Relaxed structures: amorphous Zn50Al28Mg22 oxide

A learned potential made each cell by melting and quenching, and DFT then relaxed it at 0 K.

A cell of the glass, with its volume free (Al14Mg10O55Zn24), relaxed in r2SCAN+rVV10:
103
Lattice="10.5904 0 0 0 10.5904 0 0 0 10.5904" pbc="T T T"
O 1.737 4.595 0.055
O 8.668 5.859 0.093
Zn 7.067 4.566 0.349
O 7.188 9.142 0.439
Zn 10.493 0.854 0.524
Zn 4.322 6.924 0.487
Zn 1.288 8.682 0.534
Zn 2.381 2.909 0.613
O 6.122 2.934 0.695
O 6.083 6.203 1.001
O 4.472 8.899 1
Al 7.309 1.628 1.226
O 0.626 6.849 1.209
Mg 8.924 9.268 1.402
Al 1.825 5.572 1.478
Al 9.561 6.294 1.526
Mg 4.529 1.728 1.564
O 0.998 1.971 1.627
Al 5.99 9.501 1.684
O 8.92 0.524 1.885
O 6.051 0.617 1.943
O 3.771 3.424 2.126
Zn 4.953 4.889 2.119
O 3.316 6.307 2.067
O 8.768 7.596 2.328
O 1.322 9.528 2.291
Zn 10.485 3.343 2.384
Zn 3.324 9.34 2.542
O 7.885 2.617 2.607
O 9.326 4.946 2.694
Zn 6.929 6.994 2.786
O 3.472 0.666 2.909
O 1.371 4.673 2.941
O 6.356 8.749 3.19
Mg 1.495 0.84 3.312
Al 8.694 1.293 3.479
O 6.158 5.402 3.626
Zn 7.607 4.141 3.68
Mg 2.961 3.73 3.843
O 10.216 2.039 3.883
Zn 0.736 8.707 3.937
Zn 2.684 6.724 3.989
Mg 0.004 5.45 4.09
Zn 4.634 0.932 4.35
O 3.411 8.448 4.262
O 8.046 0.377 4.754
O 2.11 2.298 4.817
O 0.712 7.046 4.819
Mg 7.081 9.267 4.937
O 0.741 10.295 4.969
O 3.276 5.257 5.09
Al 0.458 2.49 5.325
O 4.772 2.591 5.326
Zn 5.205 5.889 5.313
O 7.709 3.355 5.488
O 0.132 4.225 5.573
O 5.242 10.221 5.61
Al 4.383 8.664 5.716
O 5.83 7.658 5.861
O 8.67 8.596 6.031
Zn 9.372 10.51 6.121
Al 6.147 3.145 6.284
Zn 1.77 5.164 6.372
Zn 3.165 2.534 6.519
Zn 8.97 4.325 6.516
Zn 1.808 10.24 6.537
Mg 10.273 7.441 6.568
O 0.192 1.556 6.758
O 5.707 4.765 6.762
O 3.192 8.705 7.015
O 8.925 6.11 7.213
Mg 7.429 7.549 7.267
Zn 5.15 0.451 7.364
O 3.106 0.837 7.582
O 1.976 3.594 7.705
O 1.427 6.437 7.74
O 6.126 2.114 7.754
O 0.552 8.904 7.77
O 8.763 0.207 8.128
Al 0.554 2.569 8.156
Al 2.136 8.008 8.266
O 9.624 3.419 8.36
Al 5.792 5.229 8.439
Zn 8.038 2.212 8.607
O 6.164 6.89 8.715
Al 9.792 9.463 8.745
O 5.767 9.917 8.77
Zn 9.024 5.217 8.926
O 8.339 8.467 8.913
O 7.19 4.26 9.017
Mg 2.58 5.193 9.003
Al 2.567 0.696 9.287
O 4.415 4.531 9.258
Al 7.41 10.072 9.393
O 0.989 1.481 9.467
Zn 5.176 2.756 9.508
O 3.182 7.156 9.524
Zn 4.368 8.894 9.499
O 2.408 9.544 9.602
O 7.705 1.098 10.182
Mg 7.3 7.316 10.214
O 3.669 1.613 10.325
O 10.217 9.596 10.476

A cell of the glass, with its volume free (Al12Mg11O52Zn23), relaxed in r2SCAN+rVV10:
98
Lattice="10.4524 0 0 0 10.4524 0 0 0 10.4524" pbc="T T T"
Mg 4.447 1.85 0.421
Zn 2.701 10.047 0.521
O 0.423 3.814 0.639
O 8.415 5.809 0.68
O 2.296 1.722 0.855
Al 0.57 2.058 0.9
Al 4.087 5.664 0.992
O 7.022 8.121 0.974
O 9.555 9.379 1.188
Zn 9.057 7.517 1.29
O 0.613 6.968 1.624
O 8.217 2.897 1.692
O 4.076 7.153 1.856
O 4.329 4.266 2.032
Zn 0.479 5.112 2.232
O 1.821 9.58 2.209
O 10.311 1.239 2.296
Zn 7.935 4.728 2.253
Zn 5.846 7.614 2.43
O 4.412 1.328 2.482
Zn 3.05 2.753 2.471
Al 0.113 9.945 2.492
Mg 2.413 7.717 2.804
Al 8.742 1.847 2.949
O 1.68 3.803 3.211
O 6.519 5.704 3.279
O 7.392 0.79 3.374
O 9.441 5.069 3.449
Zn 3.143 0.01 3.487
Al 5.213 4.532 3.58
Al 5.739 1.353 3.697
O 6.455 8.549 4.005
O 9.844 9.539 4.063
O 5.854 3.028 4.231
O 3.555 8.649 4.197
O 1.547 6.937 4.411
O 9.456 2.176 4.517
Zn 0.942 2.684 4.62
Zn 2.225 5.154 4.586
Zn 7.858 9.748 4.598
O 1.858 0.957 4.797
O 4.089 5.059 4.788
Zn 7.176 6.836 4.838
O 5.009 0.306 4.896
Zn 10.416 7.86 4.966
Al 9.563 5.08 5.171
Al 5.03 8.917 5.164
Mg 0.231 0.134 5.613
O 0.704 4.493 5.727
O 9.013 6.719 5.678
Mg 2.584 7.928 5.902
Al 8.573 2.365 6.019
O 5.604 7.259 5.974
Mg 3.362 0.635 6.101
O 8.435 4.107 6.086
Zn 5.532 2.831 6.238
O 0.904 8.898 6.415
Zn 4.602 5.667 6.536
O 7.771 9.236 6.519
O 7.062 1.742 6.594
O 3.717 2.481 6.608
O 3.948 9.262 6.683
O 9.669 1.272 6.95
O 2.953 6.408 7.309
Zn 1.358 5.26 7.446
Zn 6.575 7.99 7.492
O 5.725 4.386 7.598
Zn 7.815 0.302 7.662
Mg 7.676 4.719 7.729
Zn 9.377 7.5 7.794
O 2.352 0.682 8.047
Al 2.788 2.385 8.051
O 1.355 3.407 8.249
Mg 1.205 9.53 8.223
O 7.721 6.581 8.311
Mg 10.195 2.373 8.434
Zn 4.03 9.741 8.532
O 0.191 6.179 8.754
O 8.68 3.512 8.929
O 9.894 9.036 8.885
O 5.386 8.228 8.998
Mg 3.733 7.058 9.053
Al 5.246 3.969 9.255
O 3.668 3.158 9.393
O 2.38 8.616 9.551
O 7.668 0.252 9.662
Zn 9.595 4.927 9.898
O 10.162 1.237 10.041
Zn 2.016 4.099 10.016
O 5.222 5.564 10.065
Zn 6.882 6.672 10.092
Al 9.297 10.125 10.078
O 6.027 2.762 10.179
Zn 1.153 7.17 10.223
O 4.479 0.018 10.29
Mg 7.836 2.323 10.294
Mg 6.179 9.495 10.325
O 2.692 5.832 10.367

A cell of the glass, with its volume free (Al14Mg10O55Zn24), relaxed in r2SCAN+rVV10:
103
Lattice="10.5521 0 0 0 10.5521 0 0 0 10.5521" pbc="T T T"
Al 1.706 8.781 0.045
O 6.693 0.046 0.333
O 10.099 0.021 0.354
Zn 8.396 0.993 0.545
O 3.136 4.315 0.49
Zn 5.095 4.261 0.506
O 3.255 8.022 0.536
Al 5.336 1.098 0.567
O 8.196 8.017 0.619
Zn 10.006 3.651 0.846
Al 0.972 0.891 1.007
O 0.489 7.74 1.002
O 5.644 2.598 1.47
Al 6.766 7.224 1.526
Mg 9.591 9.048 1.61
O 1.898 10.043 1.57
O 6.142 5.499 1.774
Al 2.332 4.187 2.048
O 4.642 0.431 2.107
O 8.559 2.816 2.065
O 0.607 4.567 2.077
Zn 3.719 9.11 2.076
O 5.564 8.347 2.384
O 8.335 0.065 2.509
Zn 6.439 10.122 2.481
O 0.265 1.373 2.64
Zn 1.533 6.936 2.568
O 2.865 2.612 2.669
Zn 7.05 3.923 2.669
Al 4.568 2.128 2.872
O 7.851 7.321 3.002
Al 9.135 1.523 3.166
O 2.881 5.443 3.163
Zn 4.777 5.669 3.267
Zn 1.346 9.827 3.424
O 2.678 8.303 3.603
O 10.167 8.915 3.633
O 5.208 3.743 3.699
Zn 9.937 4.759 3.685
Zn 1.48 2.208 4.024
Zn 8.293 9.111 4.04
O 0.515 6.309 4.282
O 8.03 4.795 4.397
Zn 5.292 8.395 4.387
Al 7.524 6.485 4.466
O 4.877 1.49 4.605
O 6.664 9.822 4.612
O 5.754 6.501 4.797
O 1.768 0.464 4.894
O 8.674 1.68 4.877
O 0.42 3.607 4.851
Al 10.348 7.726 4.949
Mg 1.924 4.98 5.005
Al 4.628 3.15 5.247
Mg 3.614 0.237 5.441
Zn 6.875 1.044 5.375
O 8.666 7.453 5.492
O 2.91 3.182 5.598
Mg 2.677 7.933 5.562
O 4.279 9.033 5.899
O 0.858 8.499 6.104
Zn 9.849 2.744 6.183
O 2.912 6.133 6.226
Zn 0.571 0.043 6.32
Mg 7.332 4.433 6.338
O 5.475 3.833 6.568
Mg 4.854 5.915 6.682
Al 2.395 2.387 7.103
O 6.318 1.085 7.232
O 3.31 0.843 7.271
O 0.722 1.933 7.32
O 6.792 6.084 7.274
Mg 5.535 9.716 7.293
O 8.831 3.881 7.372
Zn 8.046 7.541 7.4
O 9.876 10.208 7.705
Zn 8.034 0.393 7.99
Zn 0.195 8.467 8.027
O 7.222 9.131 8.046
Mg 5.123 2.62 8.246
Zn 2.321 6.238 8.16
O 3.157 3.23 8.405
Zn 9.955 5.099 8.367
O 9.551 7.008 8.49
O 4.258 6.403 8.579
Al 3.389 0.182 8.932
O 4.456 9.325 8.898
O 1.176 4.904 8.954
O 1.749 7.95 8.98
Mg 0.057 0.987 9.053
Zn 6.167 5.843 9.09
Zn 7.993 3.49 9.227
O 8.692 1.722 9.313
O 6.117 3.924 9.429
O 4.417 1.369 9.722
Al 2.124 3.666 9.735
Al 4.265 7.759 9.699
O 1.822 10.499 9.682
Mg 6.997 8.934 9.93
O 9.035 4.853 10.259
O 5.901 7.348 10.375
O 0.997 2.44 10.548
Zn 9.603 6.761 10.497

A cell of the glass, with its volume free (Al12Mg10O51Zn23), relaxed in r2SCAN+rVV10:
96
Lattice="10.493 0 0 0 10.493 0 0 0 10.493" pbc="T T T"
Al 0.243 4.219 0.128
O 9.002 3.76 0.3
Zn 9.668 8.574 0.335
Al 7.92 5.22 0.637
Mg 6.836 9.941 0.575
O 3.528 2.22 0.729
O 6.213 4.791 0.829
O 7.515 1.29 1.031
O 2.71 7.138 1.011
Zn 1.879 9.016 1.143
Al 4.232 0.661 1.36
Mg 4.638 7.652 1.404
O 8.294 9.061 1.546
O 0.214 0.329 1.607
O 5.243 9.533 1.643
O 1.001 4.686 1.687
Mg 2.609 3.515 1.829
O 0.288 7.774 1.758
Al 1.403 6.418 2.016
O 8.395 5.949 2.161
O 2.787 10.4 2.191
Zn 8.885 0.36 2.26
Al 5.549 4.883 2.479
Zn 8.977 7.752 2.795
Al 1.383 0.74 2.859
O 5.112 1.422 2.876
Zn 7.088 2.137 2.935
O 3.993 4.21 2.914
O 5.244 6.564 2.916
O 1.796 2.418 3.196
O 9.165 2.143 3.29
Zn 0.124 3.437 3.334
O 6.802 4.023 3.4
Zn 5.831 10.079 3.374
O 1.833 6.397 3.71
Al 8.127 5.137 3.76
O 7.623 0.181 3.985
Zn 3.883 2.444 4.042
O 9.721 4.759 4.317
O 0.671 0.149 4.368
Zn 3.34 5.452 4.357
O 9.517 8.087 4.601
Mg 5.694 7.251 4.684
Zn 0.851 7.672 4.694
Zn 9.377 0.894 4.773
O 7.43 6.326 4.879
O 5.537 9.148 5.003
O 3.159 1.032 5.458
O 3.766 3.869 5.595
O 2.176 8.704 5.638
Al 1.783 10.421 5.683
O 4.171 6.668 5.848
Al 8.638 7.186 5.843
Zn 7.276 9.819 5.802
Mg 4.66 10.471 6.086
Mg 10.035 4.41 6.19
O 8.873 0.536 6.634
Mg 2.628 2.626 6.577
O 0.769 3.013 6.667
Zn 4.799 4.953 6.693
O 8.374 3.677 6.812
O 9.819 6.275 6.751
Al 3.256 7.873 6.773
O 6.079 0.911 6.925
Zn 7.523 2.069 6.873
O 7.701 8.217 6.914
O 1.266 0.165 7.35
O 4.022 9.327 7.536
Zn 10.344 1.649 7.584
O 5.924 5.569 7.995
O 2.24 7.375 8.084
Zn 8.521 9.808 8.217
O 3.498 2.144 8.294
Zn 7.525 4.511 8.254
Mg 1.09 8.935 8.33
Zn 9.836 6.537 8.614
Zn 2.992 0.26 8.677
Zn 5.478 1.553 8.726
Mg 6.877 7.362 8.657
O 9.837 8.509 8.981
O 6.955 2.74 9.083
Zn 5.017 9.067 9.2
O 9.388 1.222 9.304
O 7.009 9.287 9.274
O 8.08 6.026 9.556
Al 2.962 2.964 9.747
Mg 2.386 6.325 9.665
O 3.361 4.65 9.787
Zn 5.129 5.374 9.807
O 0.537 5.687 9.787
O 1.744 9.92 9.907
O 4.701 0.31 10.03
O 5.195 7.34 10.009
O 1.198 2.841 10.074
Al 8.204 2.218 10.204
Zn 0.565 0.959 10.325

A cell of the glass, with its volume free (Al14Mg10O54Zn23), relaxed in r2SCAN+rVV10:
101
Lattice="10.5029 0 0 0 10.5029 0 0 0 10.5029" pbc="T T T"
O 3.758 1.135 0.266
Zn 0.23 8.122 0.306
O 4.188 8.784 0.262
Al 7.918 9.504 0.26
O 9.65 9.816 0.252
Zn 6.725 1.988 0.513
O 0.329 1.977 0.552
O 9.711 6.288 0.574
O 6.414 5.371 0.702
Al 2.931 4.347 1.012
Al 0.514 0.322 1.148
O 1.27 4.747 1.416
O 3.806 5.778 1.513
Zn 2.927 7.564 1.473
Zn 5.357 9.54 1.731
Al 3.4 1.344 1.921
Zn 9.312 2.65 1.884
O 1.04 7.672 1.95
O 7.381 9.528 1.957
O 3.227 3.054 2.147
Al 5.478 5.821 2.058
O 1.981 0.291 2.17
O 7.396 2.077 2.361
O 5.526 7.511 2.486
Mg 10.3 5.97 2.629
O 9.92 0.698 2.709
O 4.617 0.442 2.841
Zn 7.403 8.026 3.149
Zn 8.03 0.397 3.291
Mg 1.633 3.443 3.254
O 10.11 3.74 3.345
O 8.537 6.599 3.334
Zn 6.427 3.18 3.54
O 3.169 8.397 3.453
O 5.835 4.999 3.577
Mg 1.291 7.999 3.8
Zn 2.83 10.277 3.949
Al 4.7 7.863 4.054
Al 0.319 0.751 4.244
O 1.792 1.713 4.382
O 0.758 6.3 4.421
O 5.982 8.967 4.426
Mg 5.495 0.395 4.67
O 0.595 9.564 4.686
O 5.198 2.349 4.831
O 2.647 4.246 4.804
Zn 7.688 5.78 4.795
Al 9.518 3.411 4.972
Zn 4.443 4.954 4.992
O 7.516 0.302 5.162
O 7.836 3.85 5.221
O 9.878 1.728 5.429
O 4.519 6.836 5.414
Zn 3.343 2.323 5.5
Al 1.443 5.262 5.589
O 3.756 0.033 5.665
Zn 7.051 8.981 6.027
O 0.095 4.184 6.188
Zn 6.291 2.93 6.302
O 7.588 7.036 6.355
Zn 0.064 9.09 6.452
Mg 8.599 0.94 6.756
O 5.16 4.424 6.824
Mg 0.869 2.164 6.935
O 2.176 5.819 7.1
Mg 4.425 7.631 7.142
Al 2.89 10.174 7.136
O 1.215 0.166 7.185
O 2.779 2.627 7.383
Zn 6.445 5.788 7.358
O 9.027 9.662 7.516
O 7.039 1.762 7.592
O 10.395 7.274 7.601
O 2.694 8.445 7.55
Zn 9.814 5.218 7.687
O 5.894 8.954 7.661
Zn 3.352 4.47 7.785
Mg 8.483 7.841 8
Al 1.61 7.163 8.077
O 9.909 1.831 8.277
Zn 5.991 0.274 8.374
O 3.888 0.231 8.486
O 8.001 5.182 8.466
O 5.045 6.449 8.64
Zn 7.401 3.282 8.809
Zn 0.016 10.49 8.828
Mg 3.832 2.238 9.157
O 0.228 4.332 9.215
Zn 5.653 8.066 9.541
Al 10.043 2.787 9.73
O 5.671 2.954 9.661
O 3.253 4.111 9.803
Zn 5.14 4.866 9.843
O 1.565 6.85 9.794
O 7.631 7.964 9.876
Al 3.243 10.136 10.056
O 6.762 0.181 10.177
O 1.486 9.975 10.16
Mg 7.992 5.957 10.366
O 8.477 3.091 10.494
Al 0.633 5.49 10.459

A cell of the glass, with its volume free (Al12Mg11O52Zn23), relaxed in r2SCAN+rVV10:
98
Lattice="10.4407 0 0 0 10.4407 0 0 0 10.4407" pbc="T T T"
O 4.719 4.292 0.01
Zn 2.966 5.067 0.024
O 1.304 3.919 0.121
Zn 8.469 0.95 0.274
Zn 10.234 5.155 0.515
O 10.114 7.118 0.729
O 1.917 9.091 0.785
Mg 5.961 9.937 0.938
Al 7.937 3.348 1.327
Mg 8.222 6.969 1.271
Zn 3.347 7.716 1.394
O 8.414 5.022 1.505
Mg 1.798 2.617 1.554
O 9.326 2.286 1.707
O 2.42 6.018 1.724
O 5.055 8.447 1.816
Zn 5.054 4.359 1.92
O 7.212 0.415 2.073
Mg 0.78 7.478 2.291
O 6.602 3.269 2.488
Zn 1.585 9.976 2.507
O 3.372 3.55 2.661
O 7.622 8.029 2.841
Zn 8.649 9.937 2.752
O 1.736 1.29 3.054
O 0.914 3.627 3.113
O 5.716 5.884 3.114
Al 5.912 7.638 3.09
O 10.304 9.13 3.053
Al 2.093 4.964 3.153
Zn 6.263 1.561 3.323
Al 9.95 2.547 3.363
O 2.532 8.409 3.397
O 4.415 0.948 3.571
Al 3.14 2.134 3.734
Mg 7.366 4.69 3.702
O 0.64 6.129 3.656
Zn 3.959 9.566 4.035
O 9.031 3.764 4.224
O 9.426 1.094 4.278
Al 9.958 5.199 4.661
O 2.988 5.418 4.683
Zn 8.232 7.978 4.747
O 5.372 8.279 4.668
O 8.428 6.129 4.844
Mg 4.906 5.521 4.894
Zn 1.996 7.127 4.886
Zn 0.04 9.786 4.927
O 6.548 1.229 5.237
O 6.308 4.252 5.333
O 3.101 2.588 5.461
Al 8.226 0.813 5.576
O 8.562 9.522 5.712
Zn 4.654 1.216 6.016
O 0.908 8.281 5.968
O 0.515 5.023 6.085
O 3.693 9.984 6.079
Mg 2.375 4.352 6.288
Mg 7.316 5.676 6.433
Al 4.932 8.178 6.436
O 0.893 0.222 6.525
Zn 1.682 1.844 6.497
Zn 6.668 2.839 6.532
O 5.513 6.476 6.548
O 3.223 7.737 6.878
Al 2.177 9.316 6.877
O 8.468 1.706 7.08
Zn 10.07 7.638 7.261
O 8.355 6.878 7.568
O 5.377 1.887 7.813
O 5.815 8.849 7.823
O 1.382 3.111 7.851
Zn 0.257 4.961 7.947
O 3.242 5.111 7.872
Zn 5.098 5.134 7.935
Zn 9.874 0.362 7.953
O 6.859 4.354 8.066
Al 2.749 6.764 8.256
Mg 5.742 0.164 8.648
O 1.031 6.715 8.551
O 9.687 9.055 8.649
O 2.067 9.451 8.63
Mg 8.527 2.9 8.671
Zn 7.795 8.565 8.689
O 9.384 4.558 9.228
Zn 7.877 5.763 9.155
O 9.948 1.661 9.422
Zn 5.633 3.014 9.418
Al 1.07 2.499 9.463
Zn 5.286 7.893 9.56
O 3.607 7.015 9.785
Mg 0.619 8.257 9.807
O 7.256 10.161 9.836
O 7.024 7.198 10.131
O 4.487 10.11 10.085
Al 2.736 10.217 10.052
O 7.363 2.643 10.253
O 2.151 1.421 10.369
